Relaxed structures: Im-3m Cs(110) on Im-3m W(110)

1 cell of Cs(110) on 4 of W(110), with [1-11] along [1-1-1]; the film is strained by +2.5% and +2.5% in the plane and −1.7% along its normal. The learned potential PET-MAD placed the film on the substrate, for up to three pairs of terminations. DFT then relaxed up to 6 Å on each side of the interface, with the rest of the substrate held and the rest of the film rigid, and the same atoms of each slab alone.

The interface (Cs3W24), relaxed in r2SCAN+rVV10:
27
Lattice="5.4713 0 0 -1.8238 5.1584 0 0 0 38.4" pbc="T T F"
W 0.913 1.292 7.642
W 3.648 1.292 7.642
W 0.001 3.872 7.642
W 2.737 3.872 7.642
W 0.001 0.001 9.793
W 2.737 0.001 9.793
W -0.911 2.58 9.793
W 1.825 2.58 9.793
W 0.912 1.29 12.021
W 3.648 1.29 12.021
W 0 3.869 12.021
W 2.736 3.869 12.021
W 0 0 14.251
W 2.736 0 14.255
W -0.912 2.579 14.255
W 1.823 2.58 14.256
W 0.91 1.286 16.502
W 3.651 1.286 16.5
W -0.004 3.871 16.503
W 2.738 3.871 16.502
W 1.826 2.578 18.649
W 5.469 0.002 18.703
W -0.909 2.582 18.683
W 0.911 5.155 18.683
Cs 2.212 2.332 22.033
Cs 5.041 0.281 26.471
Cs 1.395 2.859 30.747

The strained slab of Im-3m Cs(110) alone (Cs3), relaxed in r2SCAN+rVV10:
3
Lattice="5.4713 0 0 -1.8238 5.1584 0 0 0 21.6" pbc="T T F"
Cs 1.379 2.871 6.521
Cs 5.026 0.292 10.803
Cs 1.38 2.87 15.079
